Relaxed surfaces of BaCu2SnS4 (P3121)

Miller indices refer to the conventional cell with roughly a = 6.3 Å, c = 15.7 Å. A slab's termination, or an adsorbate's site, needn't be the most stable one. Unless it was free, the lattice is the bulk crystal's, which may come from another functional.

A (0001) slab (6 Ba, 12 Cu, 24 S and 6 Sn atoms), relaxed in r2SCAN+rVV10:
48
Lattice="6.3546 0 0 0 11.0066 0 0 0 31.4431" pbc="T T F"
Ba 2.628 10.989 8.241
S 1.289 2.685 8.549
S 4.367 8.354 8.509
Cu 5.78 2.338 9.716
Cu 2.596 7.805 9.758
Sn 2.278 3.9 10.396
S 4.685 4.203 10.42
S 4.523 0.634 10.504
S 1.347 6.122 10.498
Sn 5.342 9.322 10.477
S 1.421 9.666 10.61
Cu 5.694 5.828 11.666
Cu 2.482 0.364 11.765
S 1.71 2.472 12.321
S 4.892 7.888 12.364
Ba 4.894 2.426 13.127
Ba 1.76 7.78 13.177
S 0.102 5.172 13.847
S 3.335 10.677 13.829
Cu 1.557 3.477 14.453
Cu 4.744 8.959 14.466
Sn 1.825 0.016 15.691
S 0.306 1.907 15.717
S 3.484 3.597 15.726
S 0.343 9.097 15.682
Sn 5.002 5.487 15.752
S 3.521 7.412 15.761
Cu 4.734 2.026 16.99
Cu 1.566 7.55 16.977
S 3.279 0.331 17.596
S 0.157 5.833 17.614
Ba 1.717 3.077 18.316
Ba 4.937 8.73 18.266
S 4.887 3.031 19.122
S 1.715 8.622 19.079
Cu 5.659 5.14 19.678
Cu 2.516 10.682 19.777
S 4.598 6.844 20.833
S 1.346 4.869 20.939
S 4.525 10.388 20.946
S 1.507 1.301 21.023
Sn 5.455 1.603 21.047
Sn 2.165 7.188 20.966
Cu 2.603 3.165 21.727
Cu 5.773 8.705 21.685
S 4.467 2.819 22.895
S 1.19 8.156 22.934
Ba 5.805 5.521 23.202

A (0001) slab (6 Ba, 12 Cu, 24 S and 6 Sn atoms), relaxed in r2SCAN+rVV10 with the first 20 atoms held:
48
Lattice="6.3546 0 0 0 11.0066 0 0 0 30.7134" pbc="T T F"
S 1.771 2.426 12.385
S 4.948 7.929 12.385
Ba 4.997 2.352 13.114
Ba 1.82 7.855 13.114
S 0.191 5.183 13.844
S 3.369 10.686 13.844
Cu 1.612 3.485 14.49
Cu 4.789 8.989 14.49
Sn 1.876 0 15.722
S 0.386 1.914 15.748
S 3.564 3.589 15.695
Sn 5.053 5.503 15.722
S 3.564 7.417 15.748
S 0.386 9.092 15.695
Cu 4.789 2.018 16.953
Cu 1.612 7.521 16.953
S 3.369 0.32 17.599
S 0.191 5.824 17.599
Ba 1.82 3.151 18.329
Ba 4.997 8.655 18.329
S 6.047 2.318 7.432
Ba 2.252 0.795 8.217
Ba 5.838 5.304 8.205
S 4.399 8.229 8.453
Cu 5.305 2.34 9.49
Cu 2.565 7.804 9.653
Sn 2.234 3.653 10.252
Sn 5.353 9.3 10.417
S 1.432 9.712 10.406
S 4.427 0.541 10.544
S 1.418 6.072 10.466
S 4.669 4.207 10.675
Cu 2.443 0.317 11.776
Cu 5.803 5.87 11.756
S 4.984 3.051 19.062
S 1.807 8.554 19.061
Cu 2.54 10.608 19.849
Cu 5.718 5.104 19.851
S 4.543 10.377 20.949
S 1.524 1.311 20.962
Sn 5.457 1.641 21.045
S 1.366 4.874 20.95
S 4.702 6.815 20.961
Sn 2.28 7.144 21.044
Cu 2.604 3.166 21.709
Cu 5.782 8.67 21.709
S 4.465 2.893 22.784
S 1.288 8.396 22.783

A (10-11) slab (6 Ba, 12 Cu, 24 S and 6 Sn atoms), relaxed in r2SCAN+rVV10 with the first 17 atoms held:
48
Lattice="6.3546 0 0 3.1773 16.5829 0 0 0 25.9641" pbc="T T F"
S 4.393 9.611 11.012
S 6.546 2.51 11.086
S 4.642 5.956 11.268
Cu 2.212 10.094 11.587
Cu 4.789 15.385 12.26
Cu 5.707 4.275 12.414
S 4.948 13.047 12.561
S 6.741 16.556 12.562
Ba 8.174 13.711 12.873
S 1.326 5.37 13.091
Ba 5.893 8.011 13.361
S 7.681 10.652 13.63
Ba 1.82 2.312 13.849
S 4.948 2.976 14.161
S 3.564 16.05 14.16
Cu 5.707 11.748 14.308
Cu 4.789 0.638 14.462
S 4.815 7.345 7.787
Ba 2.86 9.545 8.261
S 4.423 12.35 8.368
Ba 5.06 4.372 8.649
S 3.643 1.428 8.872
S 1.878 4.718 8.975
Cu 2.861 13.406 9.566
Cu 2.004 2.577 9.783
Cu 5.441 7.733 9.846
S 7.767 11.791 10.222
S 3.384 15.385 10.402
Sn 5.342 11.791 10.499
S 7.574 8.2 10.601
Sn 4.993 0.634 10.674
Sn 2.242 6.03 10.947
Cu 2.179 5.93 15.256
S 4.645 10.074 15.548
S 6.503 13.582 15.629
S 4.393 6.275 15.663
Sn 2.203 9.961 15.811
Sn 4.995 15.497 16.056
S 7.631 7.805 16.312
Cu 5.436 8.099 16.338
S 3.518 0.631 16.422
Sn 5.123 4.002 16.418
S 1.34 4.256 16.579
Cu 2.717 2.615 16.857
Cu 8.329 13.487 16.937
S 8.26 11.356 17.78
S 3.59 14.713 17.831
Ba 5.088 12.009 17.889

A (10-14) slab (12 Ba, 24 Cu, 48 S and 12 Sn atoms), relaxed in r2SCAN+rVV10:
96
Lattice="6.3546 0 0 0 27.0053 0 0 0 28.2531" pbc="T T F"
S 3.336 9.166 7.926
S 1.159 3.499 8.025
S 0.479 12.237 8.196
S 1.199 26.593 8.442
S 4.913 6.046 8.484
Ba 1.754 6.458 8.874
S 4.536 1.976 9.021
Sn 2.198 19.235 8.998
Cu 5.597 4.039 9.138
Sn 2.118 1.694 9.203
Sn 1.862 10.526 9.176
Cu 4.715 8.071 9.409
Cu 5.654 0.076 9.47
Cu 5.129 12.157 9.503
Ba 2.634 24.115 9.484
S 4.681 19.124 9.56
Ba 1.912 14.602 9.753
Cu 5.574 21.09 9.981
Cu 5.656 17.227 10.133
S 5.068 15.064 10.22
S 1.401 21.365 10.254
S 0.328 9.019 10.361
S 3.324 11.894 10.663
S 1.467 17.574 10.794
S 4.463 26.081 11.1
S 0.128 4.727 11.218
S 3.466 7.662 11.401
S 4.413 22.29 11.492
S 1.647 1.592 11.621
Ba 4.846 2.055 12.234
Cu 1.521 8.442 12.278
Cu 2.22 22.239 12.26
S 1.472 24.514 12.295
Cu 2.482 26.576 12.33
Sn 5.412 24.282 12.446
Sn 4.957 6.103 12.494
Sn 5.499 14.914 12.602
Ba 6.053 19.545 12.559
Cu 1.517 3.664 12.704
Ba 4.964 10.133 12.765
Cu 2.578 12.572 12.837
Cu 2.308 16.884 12.783
S 1.54 14.612 12.854
S 1.75 10.518 13.446
S 4.495 16.921 13.52
S 3.448 4.546 13.615
S 0.132 7.44 13.833
S 4.581 13.089 13.937
S 1.404 21.602 14.317
S 3.309 0.246 14.42
S 0.271 3.14 14.638
S 1.318 17.77 14.733
S 4.928 24.173 14.808
S 4.717 20.079 15.399
Cu 5.755 22.119 15.416
Cu 4.695 4.022 15.549
Cu 5.485 17.807 15.47
Ba 1.787 24.558 15.488
Ba 2.876 15.145 15.694
Sn 2.322 19.777 15.651
Sn 1.779 1.583 15.759
Sn 2.235 10.409 15.807
Cu 5.659 8.115 15.923
Ba 1.669 5.63 16.019
S 4.649 10.176 15.958
Cu 5.397 12.452 15.993
Cu 4.699 26.249 15.975
S 4.824 6.094 16.632
S 1.236 12.401 16.761
S 0.289 0.024 16.852
S 3.305 2.959 17.035
S 1.286 8.61 17.154
S 4.644 17.117 17.459
S 0.147 22.796 17.591
S 3.505 25.672 17.892
S 4.578 13.326 17.999
S 1.891 19.627 18.033
Cu 2.479 17.463 18.12
Cu 2.397 13.601 18.273
Ba 5.089 20.089 18.5
S 1.503 15.567 18.694
Cu 2.477 7.609 18.783
Ba 5.812 10.576 18.769
Cu 1.951 22.534 18.75
Cu 1.537 26.62 18.844
Cu 2.419 3.646 19.115
Sn 5.295 5.992 19.05
Sn 5.04 24.165 19.077
S 1.359 5.709 19.232
Sn 5.375 15.456 19.255
Ba 4.932 1.227 19.379
S 1.736 1.64 19.769
S 4.376 8.098 19.811
S 3.657 22.454 20.058
S 4.336 4.186 20.228
S 0.159 25.524 20.327

A (10-12) slab (9 Ba, 18 Cu, 36 S and 9 Sn atoms), relaxed in r2SCAN+rVV10:
72
Lattice="6.3546 0 0 0 19.1272 0 0 0 28.6594" pbc="T T F"
S 1.082 9.686 7.824
S 4.161 7.208 8.056
S 0.502 16.245 8.178
S 1.631 3.154 8.677
Cu 6.236 1.978 8.81
Cu 2.303 8.119 8.802
Sn 5.42 9.033 8.814
S 3.302 13.238 8.925
Ba 2.035 18.905 8.884
S 5.084 0.228 9.251
Cu 5.182 16.808 9.446
Sn 1.858 14.953 9.67
Ba 5.947 5.187 9.816
S 4.721 10.512 10.533
Ba 1.639 11.164 10.741
Cu 4.623 13.08 10.75
S 3.375 16.649 10.674
S 1.275 7.81 10.816
Cu 2.149 2.87 10.863
S 0.32 13.956 11.326
Sn 5.466 0.983 11.558
S 4.363 3.139 11.657
Cu 5.677 8.751 11.673
S 1.503 0.764 11.816
S 4.604 6.75 12.327
Cu 2.549 17.971 12.448
S 1.207 4.332 12.498
Sn 2.21 6.523 12.675
S 3.491 12.888 12.769
Cu 5.374 4.675 13.137
Cu 1.528 13.92 13.343
Ba 4.952 15.689 13.318
S 4.519 18.836 13.39
S 0.163 10.067 13.502
S 1.739 16.256 13.74
Ba 2.737 2.196 14.33
Sn 4.977 11.759 14.33
S 1.739 7.263 14.919
S 0.163 13.451 15.158
S 4.519 4.682 15.27
Ba 4.952 7.83 15.342
Cu 1.528 9.598 15.316
Cu 5.374 18.843 15.523
S 3.491 10.63 15.891
Sn 2.21 16.996 15.984
S 1.207 0.059 16.161
Cu 2.549 5.547 16.211
S 4.604 16.768 16.332
S 1.503 3.627 16.843
S 4.363 1.252 17.002
Cu 5.677 14.768 16.986
Sn 5.466 3.408 17.101
S 0.32 9.562 17.334
Cu 2.149 1.521 17.796
S 1.275 15.708 17.844
Cu 4.623 10.438 17.91
Ba 1.639 12.354 17.918
S 3.375 6.869 17.986
S 4.721 13.006 18.127
Ba 5.947 18.331 18.844
Sn 1.858 8.565 18.99
Cu 5.182 6.71 19.214
S 5.084 4.163 19.408
S 3.302 10.28 19.735
Cu 6.236 2.413 19.849
Ba 2.035 4.614 19.776
Sn 5.42 14.486 19.846
Cu 2.303 15.399 19.858
S 1.631 1.237 19.982
S 0.502 7.273 20.481
S 4.161 16.31 20.603
S 1.082 13.833 20.835

A (11-20) slab (12 Ba, 24 Cu, 48 S and 12 Sn atoms), relaxed in r2SCAN+rVV10 with the first 43 atoms held:
96
Lattice="11.0066 0 0 0 15.6431 0 0 0 28.3141" pbc="T T F"
S 8.26 4.485 11.906
S 2.746 5.944 11.906
S 4.881 2.634 12.017
S 6.126 7.795 12.017
S 1.292 2.581 12.155
S 9.715 7.848 12.155
Cu 3.485 11.804 12.303
Cu 7.521 14.268 12.303
Ba 3.151 0 12.51
S 8.581 0.73 12.461
S 2.426 9.699 12.461
Ba 7.855 10.429 12.51
Sn 0 13.036 12.567
Sn 7.128 2.607 12.93
Cu 3.139 3.839 12.903
Cu 7.868 6.59 12.903
Sn 3.879 7.822 12.93
Cu 10.66 1.376 13.221
Cu 0.347 9.053 13.221
Ba 0 5.214 13.406
S 10.686 11.158 14.059
S 0.32 14.913 14.059
S 3.589 13.009 14.255
S 7.417 13.062 14.255
S 2.757 4.485 15.084
S 8.25 5.944 15.084
S 10.384 2.634 15.195
S 0.622 7.795 15.195
S 6.795 2.581 15.333
S 4.212 7.848 15.333
Cu 8.989 11.804 15.48
Cu 2.018 14.268 15.48
S 3.078 0.73 15.639
S 7.929 9.699 15.639
Ba 8.655 0 15.688
Ba 2.352 10.429 15.688
Sn 5.503 13.036 15.744
Sn 1.625 2.607 16.107
Cu 8.642 3.839 16.081
Cu 2.364 6.59 16.081
Sn 9.382 7.822 16.107
Cu 5.157 1.376 16.398
Cu 5.85 9.053 16.398
S 3.567 13.03 7.89
S 7.44 13.041 7.89
S 10.294 2.48 8.803
S 2.616 4.603 8.778
S 8.39 5.826 8.778
S 0.712 7.949 8.803
S 6.8 2.502 9.057
S 4.206 7.927 9.057
Ba 8.516 0.038 9.287
S 3.037 0.868 9.305
S 7.969 9.56 9.305
Ba 2.49 10.391 9.287
Sn 5.503 13.036 9.284
Cu 8.414 11.709 9.364
Cu 2.593 14.363 9.364
Sn 1.47 2.742 9.693
Cu 8.608 3.749 9.7
Cu 2.398 6.68 9.7
Sn 9.537 7.687 9.693
Cu 5.123 1.441 10.02
Ba 5.503 5.214 10.011
Cu 5.883 8.988 10.02
S 5.218 11.19 10.884
S 5.789 14.882 10.884
S 1.911 13.018 11.069
S 9.096 13.054 11.069
Ba 5.503 5.214 16.646
S 5.25 11.165 17.249
S 5.757 14.907 17.249
S 1.922 13.046 17.513
S 9.085 13.026 17.513
S 8.256 4.525 18.272
S 2.75 5.904 18.272
Cu 3.329 11.496 18.334
Cu 7.677 14.576 18.334
S 5.003 2.516 18.446
S 6.004 7.913 18.446
S 1.197 2.485 18.551
Cu 3.167 3.734 18.611
Cu 7.839 6.695 18.611
S 9.81 7.943 18.551
Ba 3.106 0.018 18.793
S 8.512 0.948 18.758
S 2.494 9.481 18.758
Ba 7.9 10.411 18.793
Sn 0 13.036 19.071
Cu 10.666 0.918 19.208
Cu 0.34 9.511 19.208
Ba 0 5.214 19.294
Sn 7.167 2.784 19.85
Sn 3.84 7.645 19.85
S 10.484 11.144 20.435
S 0.522 14.928 20.435

A (10-13) slab (9 Ba, 18 Cu, 36 S and 9 Sn atoms), relaxed in r2SCAN+rVV10 with the first 24 atoms held:
72
Lattice="6.3546 0 0 3.1773 22.7438 0 0 0 26.56" pbc="T T F"
Cu 5.39 4.51 11.717
S 3.564 17.955 11.685
S 6.546 15.023 11.84
Sn 2.239 2.564 11.865
S 4.642 2.304 12.075
Cu 5.707 0.286 12.327
S 1.215 4.677 12.449
S 4.504 9.4 12.535
Cu 7.967 18.859 12.488
S 1.771 12.018 12.677
Ba 4.997 20.628 12.707
Sn 5.053 16.547 12.982
Ba 4.997 12.466 13.257
S 8.125 21.076 13.288
S 1.326 0.951 13.43
S 4.393 5.673 13.516
Cu 7.967 14.236 13.476
Cu 2.53 10.065 13.638
S 1.464 8.047 13.89
Sn 5.417 7.787 14.1
S 6.546 18.071 14.125
Cu 2.212 5.841 14.247
S 3.564 15.14 14.28
Ba 5.893 3.178 14.875
Sn 5.442 6.348 7.703
S 6.83 22.03 7.844
S 3.386 19.027 8.026
S 1.585 6.324 8.051
Cu 2.391 8.378 8.324
S 4.56 8.561 8.43
S 7.556 13.447 8.819
S 4.986 16.048 8.931
Ba 5.054 1.859 9.021
Cu 2.446 4.549 9.015
Sn 8.232 20.507 9.073
Cu 5.136 22.153 9.157
Ba 8.183 16.478 9.322
S 1.845 2.426 9.463
S 4.613 4.929 9.65
Cu 5.5 10.144 9.673
Cu 4.774 18.156 9.651
S 7.644 9.641 9.763
Cu 5.643 14.151 9.842
S 4.586 12.102 10.05
Sn 2.175 11.862 10.267
S 3.334 22.077 10.343
S 6.745 19.181 10.495
Ba 2.848 7.171 11.117
Cu 2.131 0.577 15.528
S 6.721 13.952 15.484
S 3.309 11.035 15.643
Sn 8.529 21.25 15.654
S 4.596 21.006 15.808
Cu 5.618 18.916 16.103
S 4.334 0.614 16.324
S 1.38 5.359 16.315
Cu 4.777 14.973 16.359
S 5.002 7.955 16.503
Ba 8.179 16.597 16.608
Cu 5.107 10.925 16.832
Cu 5.581 5.837 16.932
Ba 1.851 8.479 16.916
Sn 1.856 12.598 16.9
S 4.981 17.087 17.181
S 7.606 19.707 17.244
S 1.318 1.683 17.427
Cu 5.496 2.03 17.665
S 4.595 4.034 17.777
S 3.335 14.111 17.958
S 6.812 11.066 18.129
Sn 2.111 4.009 18.342
Ba 5.769 21.854 18.392

A (11-21) slab (12 Ba, 24 Cu, 48 S and 12 Sn atoms), relaxed in r2SCAN+rVV10 with the first 34 atoms held:
96
Lattice="11.0066 0 0 5.5033 15.9625 0 0 0 28.5594" pbc="T T F"
Ba 7.855 8.593 12.021
Cu 3.485 9.982 12.092
Cu 11.353 7.103 12.444
Sn 11.007 11.137 12.596
Cu 7.521 12.396 12.582
S 10.384 0.42 13.1
Ba 14.158 13.703 13.059
S 6.795 0.34 13.225
S 8.581 14.428 13.156
S 2.757 2.256 13.36
S 8.25 3.686 13.65
S 10.686 9 13.684
Sn 1.625 0.212 13.989
Cu 10.66 14.91 14.029
S 11.629 5.478 14.127
Cu 8.642 1.424 14.208
S 14.596 10.775 14.244
S 4.212 5.502 14.273
S 7.417 10.827 14.255
S 11.327 12.68 14.432
Cu 2.364 4.12 14.756
S 7.929 7.255 14.942
Ba 5.503 2.672 14.975
Sn 9.382 5.322 15.027
Ba 13.358 7.961 15.135
Cu 8.989 9.35 15.205
Cu 5.85 6.471 15.557
Sn 5.503 10.504 15.709
Cu 13.024 11.764 15.696
Ba 8.655 13.071 16.173
S 10.384 15.75 16.214
S 14.084 13.795 16.27
S 6.795 15.67 16.338
S 8.26 1.623 16.474
S 11.828 6.715 7.862
S 4.344 6.759 7.951
S 7.457 12.076 8.02
S 14.617 12.078 7.993
S 7.95 8.433 8.609
Ba 13.664 9.204 8.792
Ba 5.486 4.044 8.9
Cu 2.539 5.857 8.911
Sn 9.69 6.768 8.889
Cu 8.458 10.499 9.209
Cu 5.835 7.696 9.358
Sn 5.521 11.805 9.4
Cu 13.583 13.011 9.73
S 4.828 1.059 9.884
Ba 8.455 14.455 9.943
S 1.222 0.969 10.013
S 14.057 15.146 10.018
S 8.14 2.954 10.177
S 2.808 4.287 10.526
S 5.234 9.662 10.582
Sn 7.04 0.888 10.841
Cu 16.147 15.629 10.891
Cu 3.012 1.862 11.071
S 6.164 6.135 11.111
S 12.902 11.364 11.098
S 9.104 11.475 11.137
S 9.725 6.135 11.222
S 5.794 13.296 11.32
Cu 7.855 4.705 11.648
Ba 10.99 3.228 11.732
S 13.426 7.886 11.786
Sn 3.889 5.967 11.919
S 2.786 3.057 16.724
S 5.261 8.363 16.819
Sn 12.616 15.551 17.141
Cu 5.142 14.326 17.186
Cu 3.149 0.864 17.297
S 6.11 4.825 17.263
S 9.783 4.887 17.381
S 9.064 10.11 17.428
S 12.951 10.192 17.437
S 5.745 12.052 17.556
S 2.486 6.444 17.913
Cu 3.325 8.49 17.927
Cu 7.787 3.448 17.958
Ba 11.066 2.066 18.146
Ba 7.91 7.241 18.228
Cu 11.317 6.294 18.259
Cu 7.669 11.478 18.526
Sn 3.882 4.405 18.601
Sn 11.014 9.839 18.929
Ba 14.089 12.531 19.261
S 8.562 13.317 19.376
S 15.948 15.083 19.36
S 2.78 1.208 19.476
S 12.215 15.064 19.482
Cu 10.741 13.378 19.72
Cu 8.6 0.387 19.751
S 10.57 7.686 19.84
S 8.45 2.541 19.852
Sn 7.303 15.195 20.501
S 11.463 11.465 20.614
